Relaxed point defects in Sr2HfO4 (Pbam)

Each is one defect in a periodic cell, named by the atoms that it adds and removes. Nearby atoms may have rearranged, and its site needn't be the most stable one. Unless it was free, the lattice is the bulk crystal's, which may come from another functional.

Hf in place of one O atom (Hf13O47Sr24, charge +2), loosely relaxed in r2SCAN:
84
Lattice="6.0471 0 10.0577 -6.0471 0 10.0577 6.0471 -10.2484 0" pbc="T T T"
O 5.477 -8.309 1.459
Hf 2.874 -5.075 1.672
O 0.814 -1.922 1.696
Hf -0.012 -0.121 1.791
Sr 3.431 -8.377 3.346
O 4.336 -5.668 3.254
O 1.73 -4.696 3.371
Sr 2.633 -1.821 3.361
O -1.338 -0.434 3.381
O 7.267 -9.78 3.527
O 3.81 -3.306 5.015
O 0.749 -1.944 5.026
O 5.179 -8.421 5.101
O 2.23 -7.063 5.052
Hf 3.04 -5.192 5.051
Hf -0.049 -0.063 5.102
O 7.343 -9.798 6.687
Sr 6.421 -6.983 6.713
Sr 0.358 -6.93 6.72
O 4.251 -5.657 6.735
O 1.735 -4.719 6.708
Sr 5.646 -3.383 6.67
Sr -0.416 -3.32 6.699
Sr 2.614 -1.888 6.66
Sr 3.353 -8.495 6.775
O -1.268 -0.52 6.785
O -2.283 -3.229 8.343
O 0.859 -1.881 8.339
Hf 6.137 -10.236 8.357
O 5.323 -8.366 8.363
O 8.286 -7.024 8.351
Hf 2.969 -5.104 8.414
O 3.826 -3.282 8.359
O 2.071 -7.076 8.568
Hf 0.856 -8.117 9.867
O 7.419 -9.786 10.048
Sr 9.513 -8.322 10.044
Sr 6.503 -6.937 10.042
O -1.884 -5.592 10.003
O 4.287 -5.649 10.03
O 7.712 -4.661 10.049
Sr 5.658 -3.288 10.042
Sr -0.477 -2.991 9.959
Sr 2.672 -1.866 10.048
O -1.168 -0.51 10.044
O 4.965 -0.488 10.042
Sr 3.704 -8.438 10.082
O 1.78 -4.493 10.056
Sr -3.418 -1.763 10.052
Sr 0.027 -5.678 11.278
O 2.099 -7.035 11.496
O 5.354 -8.366 11.742
O 8.277 -7.011 11.729
Hf 3.122 -5.163 11.721
O -2.228 -3.254 11.713
O 3.857 -3.284 11.739
O 0.837 -1.905 11.724
Hf 0.101 -0.006 11.71
Sr 3.432 -8.516 13.319
O 1.684 -4.805 13.306
O -1.243 -0.504 13.337
O 7.367 -9.788 13.399
Sr 6.448 -7.001 13.434
O 4.287 -5.666 13.36
Sr 5.661 -3.36 13.425
Sr -0.42 -3.243 13.425
Sr 2.635 -1.863 13.402
Sr 0.506 -7.304 13.573
O 3.801 -3.303 15.043
Hf 0.011 -0.014 14.991
O 5.233 -8.392 15.067
O 2.288 -7.092 15.088
Hf 2.991 -5.175 15.071
O 0.764 -1.928 15.06
O 7.294 -9.87 16.629
Sr 3.421 -8.43 16.746
O 4.268 -5.611 16.738
O 1.709 -4.705 16.689
Sr 2.63 -1.857 16.708
O -1.343 -0.477 16.698
Hf -0.035 -0.184 18.229
Hf 2.998 -5.12 18.403
O 0.822 -1.947 18.402
O 5.432 -8.371 18.573

Hf in place of one O atom (Hf13O47Sr24, charge +4), loosely relaxed in r2SCAN:
84
Lattice="6.0471 0 10.0577 -6.0471 0 10.0577 6.0471 -10.2484 0" pbc="T T T"
O 5.545 -8.314 1.422
Hf 2.863 -5.097 1.683
O 0.821 -1.896 1.664
Hf -0.104 -0.164 1.815
Sr 3.403 -8.366 3.347
O 4.331 -5.683 3.264
O -1.364 -0.47 3.307
O 7.26 -9.795 3.354
O 1.735 -4.683 3.365
Sr 2.627 -1.858 3.361
O 2.229 -7.067 5.044
O 3.812 -3.312 5.027
O 0.759 -1.934 4.994
O 5.193 -8.445 5.057
Hf 3.046 -5.198 5.062
Hf -0.012 -0.062 5.125
O 7.349 -9.793 6.645
Sr 3.383 -8.466 6.742
Sr 6.43 -6.968 6.701
Sr 0.368 -6.94 6.712
O 4.247 -5.676 6.737
O 1.734 -4.724 6.714
Sr 5.659 -3.402 6.682
Sr -0.409 -3.33 6.68
Sr 2.621 -1.907 6.656
O -1.255 -0.505 6.735
O 5.333 -8.356 8.335
O -2.27 -3.246 8.339
O 0.865 -1.853 8.319
Hf 6.149 -10.218 8.356
O 8.289 -7.035 8.352
Hf 2.966 -5.11 8.401
O 3.826 -3.303 8.363
O 2.075 -7.126 8.561
Hf 0.817 -7.945 9.942
Sr -0.451 -2.96 9.916
O 7.399 -9.78 10.046
Sr 3.766 -8.387 10.05
Sr 9.504 -8.322 10.042
Sr 6.518 -6.927 10.035
O 4.265 -5.686 10.033
O -1.861 -5.645 10.009
Sr 5.652 -3.319 10.034
Sr -3.405 -1.875 10.039
Sr 2.669 -1.865 10.045
O -1.196 -0.485 10.031
O 7.74 -4.646 10.052
O 1.77 -4.516 10.059
O 4.897 -0.503 10.051
Sr -0.032 -5.474 11.405
O 2.01 -7.088 11.454
Hf 6.151 -10.244 11.714
O 8.27 -7.025 11.729
Hf 3.118 -5.141 11.713
O -2.175 -3.3 11.706
O 3.861 -3.299 11.731
O 0.819 -1.901 11.722
O 5.343 -8.367 11.761
O 4.26 -5.692 13.34
O 1.678 -4.792 13.284
O 7.365 -9.796 13.42
Sr 3.48 -8.495 13.376
Sr 6.441 -6.979 13.439
Sr 5.657 -3.383 13.424
Sr 2.618 -1.899 13.404
O -1.242 -0.499 13.377
Sr -0.432 -3.168 13.476
Sr 0.51 -7.3 13.56
Hf 6.084 -10.239 15.007
O 3.807 -3.311 15.038
O 5.239 -8.39 15.089
O 2.288 -7.099 15.08
Hf 2.998 -5.176 15.086
O 0.779 -1.894 15.102
O 7.279 -9.843 16.743
O 4.272 -5.629 16.732
O 1.722 -4.712 16.693
Sr 2.639 -1.865 16.721
Sr 3.42 -8.416 16.757
O -1.352 -0.488 16.751
Hf -0.093 -0.189 18.248
Hf 3.025 -5.146 18.404
O 0.812 -1.927 18.429
O 5.491 -8.383 18.602

Hf in place of one O atom (Hf13O47Sr24, charge +6), loosely relaxed in r2SCAN:
84
Lattice="6.0471 0 10.0577 -6.0471 0 10.0577 6.0471 -10.2484 0" pbc="T T T"
O 5.39 -8.443 1.442
O 0.707 -1.887 1.618
Hf 2.851 -5.124 1.715
Hf 0.11 -0.062 2.022
Sr 3.383 -8.398 3.345
O 4.309 -5.694 3.269
O -1.289 -0.475 3.333
O 7.382 -9.782 3.408
O 1.72 -4.663 3.354
Sr 2.637 -1.942 3.368
O 2.198 -7.067 5.035
O 3.79 -3.322 5.048
O 0.76 -1.923 4.995
O 5.197 -8.459 5.053
Hf 3.009 -5.207 5.074
Hf -0.051 -0.081 5.228
O 7.328 -9.798 6.694
Sr 3.415 -8.402 6.733
Sr 6.411 -6.967 6.719
Sr 0.325 -6.917 6.68
O 1.704 -4.741 6.71
Sr -0.409 -3.353 6.675
Sr 5.626 -3.389 6.698
Sr 2.619 -1.884 6.667
O 4.195 -5.714 6.756
O -1.284 -0.514 6.758
O 8.226 -7.037 8.346
O -2.33 -3.263 8.334
O 0.814 -1.88 8.303
Hf 6.124 -10.231 8.388
O 5.292 -8.375 8.373
Hf 2.918 -5.136 8.398
O 3.791 -3.33 8.388
O 1.93 -7.142 8.585
Sr -0.571 -2.938 9.887
O 1.288 -9.78 10.006
O 7.405 -9.848 10.049
Sr 9.366 -8.245 10.048
Hf 0.667 -7.95 9.957
Sr 6.43 -6.935 10.046
O -1.803 -5.752 9.972
O 4.189 -5.737 10.04
O 1.728 -4.5 10.043
Sr 5.638 -3.476 10.03
Sr 2.507 -2.037 10.044
Sr -3.502 -1.882 10.035
O -1.239 -0.501 10.027
Sr 3.66 -8.463 10.051
O 7.763 -4.676 10.056
O 1.832 -7.069 11.44
Sr -0.053 -5.33 11.44
O 5.293 -8.396 11.732
O 8.214 -7.028 11.743
Hf 3.075 -5.16 11.726
O -2.194 -3.333 11.702
O 3.832 -3.321 11.702
O 0.752 -1.945 11.727
Hf 0.067 -0.018 11.68
O 4.214 -5.727 13.323
O 1.65 -4.785 13.292
O 7.35 -9.82 13.356
Sr 3.489 -8.435 13.399
Sr 6.423 -6.983 13.428
Sr 5.626 -3.358 13.416
Sr 2.617 -1.887 13.391
O -1.271 -0.515 13.367
Sr -0.442 -3.172 13.507
Sr 0.446 -7.207 13.593
Hf 0.007 -0.019 14.89
O 3.794 -3.32 15.025
O 5.247 -8.414 15.093
O 2.245 -7.095 15.087
Hf 2.969 -5.183 15.098
O 0.78 -1.891 15.102
O 7.404 -9.832 16.659
O 4.245 -5.643 16.725
O 1.705 -4.7 16.703
Sr 2.652 -1.926 16.697
O -1.285 -0.494 16.713
Sr 3.395 -8.438 16.754
Hf 0.114 -0.098 18.025
Hf 3.01 -5.17 18.401
O 0.683 -1.914 18.476
O 5.346 -8.513 18.606

Hf in place of one O atom (Hf13O47Sr24, charge -2), loosely relaxed in r2SCAN:
84
Lattice="6.0471 0 10.0577 -6.0471 0 10.0577 6.0471 -10.2484 0" pbc="T T T"
O 5.493 -8.387 1.462
Hf 2.967 -5.101 1.692
O 0.804 -1.994 1.69
Hf -0.029 -0.202 1.714
Sr 3.426 -8.416 3.389
O 4.271 -5.661 3.401
O 1.704 -4.711 3.404
Sr 2.621 -1.812 3.369
O -1.389 -0.449 3.441
O 7.268 -9.841 3.528
Hf 3.017 -5.179 5.037
O 3.81 -3.285 5.011
Hf -0.052 -0.029 5.05
O 5.201 -8.381 5.059
O 2.223 -7.071 5.088
O 0.739 -1.939 5.059
O 7.353 -9.786 6.694
Sr 6.44 -6.989 6.651
O 4.296 -5.643 6.728
O 1.758 -4.688 6.694
Sr -0.402 -3.373 6.748
Sr 5.658 -3.371 6.652
Sr 2.612 -1.87 6.675
Sr 3.333 -8.524 6.822
Sr 0.379 -6.963 6.766
O -1.276 -0.484 6.794
O 5.384 -8.335 8.336
O 3.867 -3.269 8.324
Hf 6.131 -10.233 8.355
O 8.324 -7.041 8.356
Hf 3.044 -5.109 8.367
O -2.309 -3.21 8.367
O 0.829 -1.881 8.35
O 2.142 -7.018 8.577
O 7.407 -9.764 10.057
Hf 0.972 -8.417 10.054
Sr 9.537 -8.43 10.058
Sr 3.805 -8.258 10.057
Sr 6.578 -6.937 10.057
Sr 0.227 -5.907 10.061
O -1.957 -5.569 10.064
O 4.32 -5.633 10.055
O 7.689 -4.712 10.061
O 1.906 -4.361 10.057
Sr 5.65 -3.333 10.058
Sr -0.53 -2.954 10.056
Sr 2.631 -1.914 10.057
Sr -3.427 -1.61 10.058
O 4.696 -0.649 10.062
O -1.14 -0.491 10.058
O 2.145 -7.019 11.537
Hf 3.045 -5.111 11.748
O -2.307 -3.211 11.749
Hf 6.132 -10.233 11.759
O 5.385 -8.335 11.778
O 8.32 -7.041 11.76
O 3.867 -3.27 11.791
O 0.829 -1.882 11.763
Sr 3.336 -8.521 13.293
Sr 0.382 -6.971 13.35
O -1.275 -0.483 13.32
O 7.353 -9.786 13.419
O 4.294 -5.645 13.385
O 1.754 -4.689 13.419
Sr -0.402 -3.371 13.367
Sr 2.613 -1.869 13.439
Sr 6.439 -6.989 13.465
Sr 5.657 -3.37 13.464
O 2.222 -7.071 15.027
O 5.202 -8.382 15.057
Hf 3.014 -5.178 15.078
O 3.809 -3.285 15.102
O 0.738 -1.941 15.054
Hf -0.052 -0.03 15.066
O 7.272 -9.847 16.585
Sr 3.428 -8.418 16.726
O 4.271 -5.662 16.708
O 1.707 -4.71 16.714
Sr 2.621 -1.815 16.746
O -1.389 -0.451 16.672
Hf 2.978 -5.104 18.423
O 0.803 -1.996 18.427
Hf -0.027 -0.203 18.4
O 5.49 -8.389 18.649

Hf in place of one O atom (Hf13O47Sr24, charge +3, atomic moments summing to 0.6 μB), loosely relaxed in r2SCAN:
84
Lattice="6.0471 0 10.0577 -6.0471 0 10.0577 6.0471 -10.2484 0" pbc="T T T"
O 5.509 -8.308 1.437
Hf 2.873 -5.079 1.673
O 0.819 -1.907 1.683
Hf -0.054 -0.138 1.809
Sr 3.42 -8.368 3.345
O 4.339 -5.673 3.259
O -1.344 -0.447 3.338
O 1.735 -4.69 3.369
Sr 2.635 -1.842 3.364
O 7.262 -9.786 3.452
O 2.232 -7.066 5.049
O 3.812 -3.307 5.02
O 0.753 -1.938 5.011
O 5.185 -8.431 5.08
Hf 3.043 -5.194 5.052
Hf -0.027 -0.059 5.115
O 7.343 -9.798 6.668
Sr 6.424 -6.974 6.708
Sr 0.361 -6.929 6.716
O 4.247 -5.667 6.738
O 1.735 -4.718 6.71
Sr 5.649 -3.392 6.674
Sr -0.415 -3.322 6.691
Sr 2.616 -1.9 6.662
Sr 3.368 -8.485 6.757
O -1.263 -0.513 6.76
O -2.28 -3.231 8.343
O 0.859 -1.871 8.333
Hf 6.139 -10.233 8.359
O 5.326 -8.363 8.352
O 8.287 -7.026 8.352
Hf 2.967 -5.105 8.408
O 3.826 -3.292 8.362
O 2.073 -7.1 8.56
Hf 0.839 -8.047 9.89
Sr -0.466 -2.983 9.946
O 7.407 -9.785 10.047
Sr 9.507 -8.324 10.043
Sr 6.513 -6.931 10.04
O 4.277 -5.67 10.03
O -1.875 -5.606 10.005
Sr 5.653 -3.302 10.04
Sr 2.67 -1.868 10.048
Sr -3.413 -1.814 10.045
O -1.185 -0.495 10.042
O 4.934 -0.494 10.049
Sr 3.738 -8.412 10.07
O 7.722 -4.654 10.053
O 1.775 -4.504 10.06
Sr 0.004 -5.607 11.33
O 2.065 -7.063 11.475
O 8.278 -7.014 11.728
Hf 3.119 -5.157 11.714
O -2.209 -3.266 11.711
O 3.858 -3.295 11.736
O 0.829 -1.902 11.724
Hf 0.101 -0.003 11.713
O 5.351 -8.366 11.752
O 1.68 -4.802 13.297
O 7.368 -9.793 13.41
Sr 3.461 -8.501 13.35
Sr 6.45 -6.99 13.435
O 4.274 -5.682 13.35
Sr 5.661 -3.372 13.423
Sr -0.423 -3.218 13.442
Sr 2.628 -1.879 13.401
O -1.247 -0.494 13.358
Sr 0.511 -7.302 13.568
O 3.803 -3.307 15.039
Hf 0.027 -0.006 14.997
O 5.238 -8.392 15.079
O 2.289 -7.097 15.087
Hf 2.991 -5.175 15.073
O 0.771 -1.915 15.077
O 7.284 -9.857 16.689
O 4.268 -5.615 16.735
O 1.714 -4.706 16.69
Sr 2.632 -1.862 16.713
O -1.35 -0.482 16.724
Sr 3.42 -8.423 16.754
Hf -0.067 -0.19 18.236
Hf 3.011 -5.128 18.4
O 0.813 -1.939 18.413
O 5.451 -8.372 18.583

Hf in place of one O atom (Hf13O47Sr24, charge +5, atomic moments summing to 0.4 μB), loosely relaxed in r2SCAN:
84
Lattice="6.0471 0 10.0577 -6.0471 0 10.0577 6.0471 -10.2484 0" pbc="T T T"
O 5.481 -8.383 1.411
O 0.85 -1.905 1.638
Hf -0.112 -0.154 1.788
Hf 2.821 -5.123 1.862
O 7.26 -9.793 3.34
O 4.278 -5.708 3.338
O -1.357 -0.503 3.287
Sr 3.391 -8.41 3.354
O 1.663 -4.677 3.372
Sr 2.559 -1.83 3.366
O 2.198 -7.061 5.036
O 0.77 -1.913 4.999
O 5.165 -8.448 5.053
Hf 3.057 -5.217 5.146
O 3.76 -3.309 5.06
Hf -0.03 -0.051 5.127
Sr -0.377 -3.357 6.636
O 7.304 -9.743 6.652
Sr 3.373 -8.442 6.745
Sr 6.437 -7.028 6.7
Sr 0.353 -6.937 6.676
O 1.746 -4.721 6.738
Sr 5.682 -3.401 6.706
Sr 2.64 -1.872 6.675
O -1.269 -0.504 6.732
O 4.248 -5.701 6.753
O -2.207 -3.331 8.315
O 0.879 -1.826 8.287
Hf 6.082 -10.224 8.359
O 5.26 -8.36 8.38
O 8.356 -7.073 8.388
Hf 2.954 -5.089 8.429
O 3.867 -3.304 8.37
O 1.972 -7.041 8.575
O -0.95 -5.965 9.766
Sr -0.371 -3.025 9.808
Hf 0.418 -7.395 9.89
Sr 9.456 -8.49 10.041
Sr 6.514 -6.988 10.034
O 4.269 -5.722 10.043
Sr 5.719 -3.351 10.029
Sr -3.346 -2.024 10.047
Sr 2.682 -1.888 10.049
O -1.244 -0.53 10.016
O 4.906 -0.536 10.031
O 7.338 -9.789 10.061
Sr 3.554 -8.378 10.051
O 7.955 -4.72 10.059
O 1.829 -4.445 10.078
O 1.828 -6.906 11.432
O 5.252 -8.398 11.722
O 8.332 -7.045 11.708
Hf 3.142 -5.144 11.675
O -2.067 -3.457 11.67
O 3.896 -3.305 11.707
O 0.762 -1.942 11.717
Hf 0.042 -0.019 11.681
Sr -0.005 -5.018 11.761
O 4.254 -5.715 13.332
O 7.329 -9.785 13.385
Sr 3.463 -8.509 13.396
Sr 6.418 -7.026 13.407
O 1.742 -4.675 13.357
Sr 5.625 -3.332 13.416
Sr 2.598 -1.934 13.394
O -1.27 -0.518 13.419
Sr 0.461 -7.34 13.506
Sr -0.54 -2.912 13.575
Hf 6.128 -10.202 15.033
Hf 3.007 -5.191 15.007
O 3.809 -3.317 15.049
O 5.233 -8.386 15.072
O 2.247 -7.093 15.052
O 0.819 -1.858 15.15
Sr 3.424 -8.431 16.738
O 4.278 -5.669 16.659
Sr 2.673 -1.859 16.741
O -1.317 -0.496 16.747
O 7.297 -9.8 16.753
O 1.751 -4.749 16.762
Hf 3.041 -5.188 18.263
Hf -0.079 -0.182 18.251
O 0.858 -1.933 18.442
O 5.436 -8.444 18.549

Hf in place of one Sr atom (Hf13O48Sr23, charge +2), loosely relaxed in r2SCAN:
84
Lattice="6.0471 0 10.0577 -6.0471 0 10.0577 6.0471 -10.2484 0" pbc="T T T"
O 5.512 -8.176 1.44
Hf 6.115 -10.233 1.653
Hf 3.046 -5.134 1.748
O 0.773 -1.882 1.66
O 7.329 -9.764 3.338
Sr 3.434 -8.391 3.34
O 1.757 -4.665 3.321
Sr 2.628 -1.849 3.35
O -1.284 -0.376 3.263
O 4.293 -5.617 3.403
Hf 6.048 -10.231 5.028
O 5.223 -8.359 5.032
O 2.223 -7.028 5.024
O 0.774 -1.88 4.997
Hf 3.01 -5.143 5.055
O 3.809 -3.258 5.059
O 7.317 -9.749 6.679
Sr 3.4 -8.404 6.721
Sr 6.435 -6.999 6.712
Sr 0.375 -6.936 6.674
O 1.708 -4.688 6.707
Sr -0.397 -3.266 6.69
Sr 5.625 -3.277 6.727
Sr 2.62 -1.805 6.698
O -1.283 -0.47 6.692
O 4.222 -5.663 6.774
Hf 6.038 -10.245 8.383
O 5.234 -8.357 8.381
O 8.329 -7.019 8.389
Hf 2.96 -5.135 8.385
O -2.202 -3.275 8.375
O 3.742 -3.274 8.423
O 0.816 -1.866 8.375
O 1.968 -7.013 8.575
O 1.375 -9.847 10.057
O 7.317 -9.739 10.054
Sr 3.437 -8.439 10.055
Sr 9.517 -8.378 10.056
Sr 6.467 -6.99 10.057
Hf 0.426 -6.943 10.065
O -1.314 -5.77 10.118
O 4.221 -5.623 10.054
O 1.547 -4.854 10.06
O 7.929 -4.69 10.052
Sr -0.373 -3.284 10.057
Sr 5.644 -3.325 10.054
Sr -3.398 -1.887 10.057
Sr 2.644 -1.724 10.054
O -1.27 -0.476 10.055
O 4.793 -0.385 10.056
O 1.968 -7.017 11.541
Hf 6.038 -10.245 11.728
O 5.233 -8.357 11.73
O 8.33 -7.024 11.721
Hf 2.96 -5.131 11.709
O -2.2 -3.271 11.737
O 3.745 -3.273 11.686
O 0.818 -1.865 11.736
O 4.222 -5.664 13.336
O 7.316 -9.749 13.431
Sr 3.402 -8.411 13.391
Sr 6.444 -6.995 13.395
Sr 0.375 -6.938 13.442
O 1.711 -4.689 13.401
Sr -0.393 -3.267 13.422
Sr 5.633 -3.286 13.383
Sr 2.625 -1.807 13.411
O -1.281 -0.469 13.422
Hf 3.018 -5.145 15.032
Hf 6.045 -10.226 15.085
O 5.224 -8.353 15.079
O 2.224 -7.025 15.087
O 3.808 -3.259 15.051
O 0.775 -1.874 15.114
O 4.283 -5.614 16.711
O 7.328 -9.758 16.775
Sr 3.432 -8.387 16.771
O 1.737 -4.658 16.786
Sr 2.628 -1.842 16.759
O -1.284 -0.372 16.853
Hf 3.004 -5.117 18.329
Hf 6.116 -10.228 18.464
O 0.774 -1.876 18.451
O 5.508 -8.163 18.683

Sr in place of one Hf atom (Hf31O128Sr65, charge -2), relaxed in r2SCAN:
224
Lattice="12.0943 -10.2484 0 12.0943 10.2484 0 0 -10.2484 13.4102" pbc="T T T"
O 16.399 -5.594 0.002
O 13.844 -4.642 0.001
Sr 11.687 -3.285 0
Sr 17.742 -3.281 0.004
Sr 8.672 -1.843 0.001
Sr 14.715 -1.842 0.005
O 4.796 -0.482 0.004
O 10.81 -0.472 0.019
O 13.378 0.472 0.019
O 19.393 0.482 0.003
Sr 9.474 1.842 0.005
Sr 15.517 1.843 0.001
Sr 6.446 3.281 0.004
Sr 12.502 3.284 0.001
O 10.344 4.641 0.001
O 7.79 5.594 0.002
Sr 12.094 -10.248 1.676
O 11.162 -8.063 1.676
O 8.243 -6.996 1.677
O 14.318 -7.024 1.676
Hf 9.082 -5.146 1.676
Hf 15.109 -5.133 1.676
O 3.851 -3.252 1.676
O 9.862 -3.243 1.676
O 15.91 -3.244 1.676
O 6.85 -1.892 1.676
O 12.884 -1.893 1.676
O 18.926 -1.881 1.676
Hf 6.049 -0.007 1.676
Hf 12.094 0 1.676
Hf 18.14 0.007 1.676
O 5.263 1.881 1.676
O 11.305 1.893 1.676
O 17.338 1.892 1.676
O 8.278 3.243 1.676
O 14.327 3.242 1.676
Hf 9.079 5.132 1.676
Hf 15.107 5.145 1.676
O 9.87 7.024 1.676
O 13.026 8.063 1.676
Sr 18.541 -6.967 3.349
Sr 17.742 -3.281 3.349
Sr 14.715 -1.842 3.348
O 4.796 -0.482 3.349
O 10.811 -0.473 3.334
O 13.378 0.472 3.334
O 19.393 0.481 3.349
Sr 9.474 1.842 3.348
Sr 9.487 -8.415 3.384
Sr 15.518 -8.398 3.376
Sr 6.45 -6.963 3.355
Sr 12.471 -6.951 3.375
O 4.307 -5.599 3.355
O 10.34 -5.553 3.386
O 16.399 -5.594 3.351
O 19.884 -4.654 3.351
O 7.788 -4.649 3.355
O 13.844 -4.641 3.351
Sr 5.644 -3.285 3.355
Sr 11.687 -3.285 3.352
Sr 2.607 -1.833 3.385
Sr 8.672 -1.843 3.352
Sr 20.765 -1.85 3.376
O 16.848 -0.472 3.357
O 7.341 0.472 3.357
Sr 15.517 1.843 3.351
Sr 12.502 3.285 3.352
O 10.344 4.642 3.351
O 13.849 5.553 3.385
Sr 11.718 6.952 3.374
O 10.66 -10.714 3.713
O 13.528 -9.783 3.713
O 17.355 -8.365 5.034
O 8.271 -7.001 5.043
O 20.362 -7.024 5.025
Hf 3.034 -5.134 5.03
Hf 9.061 -5.114 5.03
Hf 15.121 -5.116 5.034
Hf 21.161 -5.132 5.034
O 3.823 -3.247 5.043
O 9.854 -3.225 5.037
O 15.922 -3.225 5.025
O 6.847 -1.889 5.034
O 12.886 -1.895 5.012
O 18.928 -1.883 5.034
Hf 6.055 -0.003 5.024
Hf 12.095 0 5.016
Hf 18.134 0.003 5.024
O 11.303 1.894 5.012
O 17.342 1.889 5.034
O 14.335 3.226 5.036
O 12.867 -12.173 5.099
Hf 12.094 -10.248 5.08
O 11.321 -8.324 5.099
O 14.339 -6.984 5.055
O 21.943 -3.264 5.055
O 10.805 -0.471 6.637
O 13.385 0.47 6.637
Sr 11.691 -13.543 6.732
Sr 8.692 -12.067 6.697
Sr 14.705 -12.079 6.722
O 16.872 -10.729 6.702
O 7.316 -9.768 6.701
Sr 9.483 -8.418 6.721
Sr 15.496 -8.43 6.697
Sr 6.449 -6.968 6.708
Sr 12.497 -6.954 6.732
Sr 18.535 -6.969 6.707
O 4.317 -5.596 6.719
O 10.344 -5.587 6.714
O 16.41 -5.579 6.703
O 22.436 -5.611 6.706
O 1.75 -4.662 6.714
O 7.778 -4.652 6.719
O 19.872 -4.67 6.703
O 13.847 -4.637 6.707
Sr 5.645 -3.279 6.708
Sr 11.689 -3.288 6.693
Sr 17.749 -3.28 6.707
Sr 8.675 -1.831 6.711
Sr 14.717 -1.84 6.694
O 16.859 -0.471 6.711
O 7.329 0.471 6.711
Sr 9.472 1.839 6.694
Sr 15.514 1.831 6.711
Sr 12.5 3.287 6.693
O 10.796 -10.715 6.857
O 13.392 -9.782 6.856
O 12.884 -1.903 8.338
Hf 12.095 0 8.349
O 11.305 1.903 8.338
O 9.851 -13.49 8.386
O 12.884 -12.151 8.425
O 6.847 -12.132 8.375
Hf 6.047 -10.249 8.381
Hf 12.094 -10.248 8.414
Hf 18.142 -10.248 8.382
O 5.247 -8.365 8.388
O 17.342 -8.365 8.375
O 11.305 -8.345 8.425
O 2.243 -7.007 8.376
O 8.272 -7.017 8.385
O 14.337 -7.007 8.386
O 20.366 -7.017 8.377
Hf 3.033 -5.122 8.38
Hf 9.062 -5.126 8.38
Hf 15.127 -5.123 8.383
Hf 21.156 -5.127 8.383
O 3.822 -3.231 8.385
O 9.851 -3.241 8.377
O 15.917 -3.232 8.378
O 6.848 -1.883 8.388
O 10.796 -0.467 9.906
O 13.393 0.466 9.906
Sr 12.497 -17.202 10.031
O 10.344 -15.835 10.049
Sr 21.578 -8.418 10.041
O 16.411 -5.597 10.043
O 13.845 -4.663 10.049
O 19.872 -4.652 10.044
Sr 11.691 -3.295 10.03
Sr 14.705 -1.831 10.042
O 13.847 -14.886 10.056
Sr 11.689 -13.536 10.07
Sr 8.675 -12.079 10.052
Sr 14.717 -12.088 10.069
O 4.778 -10.729 10.061
O 10.804 -10.719 10.125
O 16.86 -10.72 10.052
O 7.329 -9.777 10.052
O 13.385 -9.778 10.125
O 19.411 -9.768 10.061
Sr 3.402 -8.43 10.066
Sr 9.472 -8.408 10.069
Sr 15.514 -8.418 10.052
Sr 6.44 -6.969 10.056
Sr 12.5 -6.961 10.07
Sr 18.544 -6.969 10.055
O 4.316 -5.578 10.06
O 10.342 -5.611 10.056
O 7.779 -4.67 10.06
Sr 5.654 -3.279 10.056
Sr 17.74 -3.28 10.054
Sr 8.693 -1.818 10.066
O 14.34 -17.233 11.708
Hf 9.061 -15.363 11.733
Hf 15.121 -15.365 11.729
O 9.854 -13.474 11.726
O 15.921 -13.473 11.738
O 6.847 -12.137 11.729
O 18.928 -12.132 11.729
Hf 6.055 -10.251 11.738
Hf 12.094 -10.248 11.747
Hf 18.134 -10.245 11.739
O 5.261 -8.365 11.729
O 17.342 -8.36 11.729
O 23.416 -8.324 11.664
O 8.267 -7.023 11.738
O 14.335 -7.024 11.726
O 20.366 -7.001 11.719
Hf 9.067 -5.132 11.729
Hf 15.128 -5.135 11.733
O 9.85 -3.265 11.708
O 15.918 -3.248 11.72
O 12.867 -1.925 11.664
Hf 12.094 0 11.682
O 12.886 -12.143 11.751
O 11.303 -8.354 11.751
O 22.754 -10.714 13.049
O 1.434 -9.783 13.05
Sr 12.471 -17.2 13.388
O 10.34 -15.802 13.377
O 7.788 -14.898 13.408
Sr 5.644 -13.534 13.408
Sr 2.607 -12.082 13.378
Sr 20.765 -12.098 13.387
O 16.848 -10.72 13.406
O 7.341 -9.777 13.406
Sr 3.424 -8.399 13.387
Sr 21.582 -8.415 13.378
Sr 18.545 -6.963 13.408
O 16.401 -5.599 13.408
O 13.849 -4.696 13.377
Sr 11.718 -3.298 13.388
